Relaxed structures: Cmc21 Zn2PN3(100) on P63mc AlN(11-20)

1 cell of Zn2PN3(100) on 1 of AlN(11-20), with [001] along [0001]; the film is strained by +1.1% and −1.2% in the plane and +0.2% along its normal. The learned potential PET-MAD placed the film on the substrate, for up to three pairs of terminations. DFT then relaxed up to 6 Å on each side of the interface, with the rest of the substrate held and the rest of the film rigid, and the same atoms of each slab alone.

The interface (24 Al, 48 N, 8 P and 16 Zn atoms), relaxed in r2SCAN+rVV10:
96
Lattice="4.9718 0 0 0 5.3721 0 0 0 50.4" pbc="T T F"
N 3.107 0.896 7.469
N 0.623 4.478 7.47
Al 4.869 0.734 7.64
Al 2.385 4.64 7.637
N 0.591 1.79 8.99
Al 2.488 1.804 8.952
Al 0.001 3.568 8.951
N 3.077 3.582 8.988
N 3.063 0.905 10.545
N 0.577 4.468 10.545
Al 4.963 0.891 10.564
Al 2.478 4.482 10.563
N 0.582 1.79 12.098
Al 2.478 1.794 12.1
N 3.068 3.582 12.097
Al 4.963 3.579 12.099
N 3.066 0.895 13.646
Al 4.963 0.895 13.646
N 0.58 4.477 13.646
Al 2.478 4.477 13.646
N 0.58 1.791 15.197
Al 2.478 1.791 15.197
N 3.066 3.581 15.197
Al 4.963 3.581 15.197
N 3.066 0.895 16.748
Al 4.963 0.895 16.748
N 0.58 4.477 16.748
Al 2.478 4.477 16.748
N 0.58 1.791 18.299
Al 2.478 1.791 18.299
N 3.066 3.581 18.299
Al 4.963 3.581 18.299
Al 4.962 0.895 19.846
Al 2.476 4.477 19.846
N 3.066 0.895 19.852
N 0.58 4.477 19.852
N 0.58 1.79 21.39
Al 2.477 1.792 21.405
N 3.066 3.582 21.39
Al 4.963 3.58 21.404
Al 4.961 0.892 22.94
Al 2.475 4.48 22.94
N 3.069 0.892 22.967
N 0.583 4.48 22.967
N 0.598 1.806 24.43
N 3.084 3.566 24.43
Al 2.451 1.83 24.48
Al 4.937 3.542 24.48
Zn 4.97 0.888 26.04
Zn 2.485 4.483 26.04
N 2.939 1.065 26.191
N 0.453 4.307 26.191
P 2.548 1.823 27.573
N 0.84 2.047 27.606
N 3.326 3.325 27.606
P 0.062 3.548 27.573
N 2.974 1.03 28.905
N 0.488 4.343 28.904
Zn 4.962 0.875 29.11
Zn 2.477 4.497 29.11
Zn 2.485 1.81 30.683
Zn 4.971 3.561 30.682
N 0.49 1.644 30.877
N 2.977 3.728 30.877
N 3.329 0.649 32.228
P 0.074 0.871 32.227
P 2.56 4.501 32.227
N 0.845 4.723 32.225
N 0.487 1.651 33.571
N 2.97 3.721 33.572
Zn 2.484 1.805 33.769
Zn 4.966 3.567 33.769
Zn 4.969 0.878 35.35
Zn 2.482 4.495 35.35
N 2.974 1.036 35.549
N 0.484 4.336 35.547
P 2.56 1.815 36.893
N 0.845 2.037 36.891
N 3.329 3.335 36.894
P 0.074 3.557 36.893
N 2.97 1.035 38.239
N 0.487 4.337 38.237
Zn 4.968 0.877 38.445
Zn 2.485 4.495 38.446
Zn 2.478 1.818 39.992
Zn 4.964 3.556 39.992
N 0.481 1.633 40.218
N 2.969 3.74 40.22
N 3.323 0.654 41.578
P 0.079 0.873 41.597
P 2.565 4.501 41.597
N 0.837 4.72 41.577
Zn 2.387 1.92 42.869
Zn 4.87 3.453 42.867
N 0.491 1.624 42.951
N 2.977 3.75 42.952

The strained slab of Cmc21 Zn2PN3(100) alone (24 N, 8 P and 16 Zn atoms), relaxed in r2SCAN+rVV10:
48
Lattice="4.9718 0 0 0 5.3721 0 0 0 30.24" pbc="T T F"
N 2.983 1.063 6.728
N 0.497 4.307 6.727
Zn 4.884 0.772 6.802
Zn 2.398 4.598 6.801
P 2.575 1.818 8.079
N 0.851 2.032 8.106
N 3.336 3.339 8.105
P 0.089 3.552 8.079
N 2.976 1.061 9.463
N 0.49 4.31 9.463
Zn 4.969 0.861 9.679
Zn 2.483 4.509 9.68
Zn 2.486 1.816 11.238
Zn 0.001 3.555 11.238
N 0.492 1.639 11.436
N 2.979 3.732 11.436
N 3.329 0.649 12.789
P 0.074 0.87 12.787
P 2.56 4.5 12.787
N 0.845 4.722 12.786
N 0.487 1.65 14.132
N 2.97 3.72 14.133
Zn 2.485 1.804 14.33
Zn 4.966 3.566 14.329
Zn 4.969 0.877 15.91
Zn 2.482 4.494 15.911
N 2.974 1.035 16.109
N 0.485 4.335 16.107
P 2.56 1.814 17.453
N 0.845 2.036 17.452
N 3.329 3.335 17.455
P 0.074 3.556 17.453
N 2.97 1.034 18.799
N 0.487 4.337 18.798
Zn 4.968 0.876 19.005
Zn 2.486 4.494 19.006
Zn 2.478 1.817 20.552
Zn 4.965 3.555 20.552
N 0.481 1.632 20.778
N 2.969 3.739 20.78
N 3.323 0.653 22.138
N 0.838 4.719 22.137
P 0.079 0.872 22.157
P 2.565 4.5 22.158
Zn 2.387 1.92 23.429
Zn 4.87 3.452 23.427
N 0.492 1.623 23.512
N 2.977 3.749 23.512
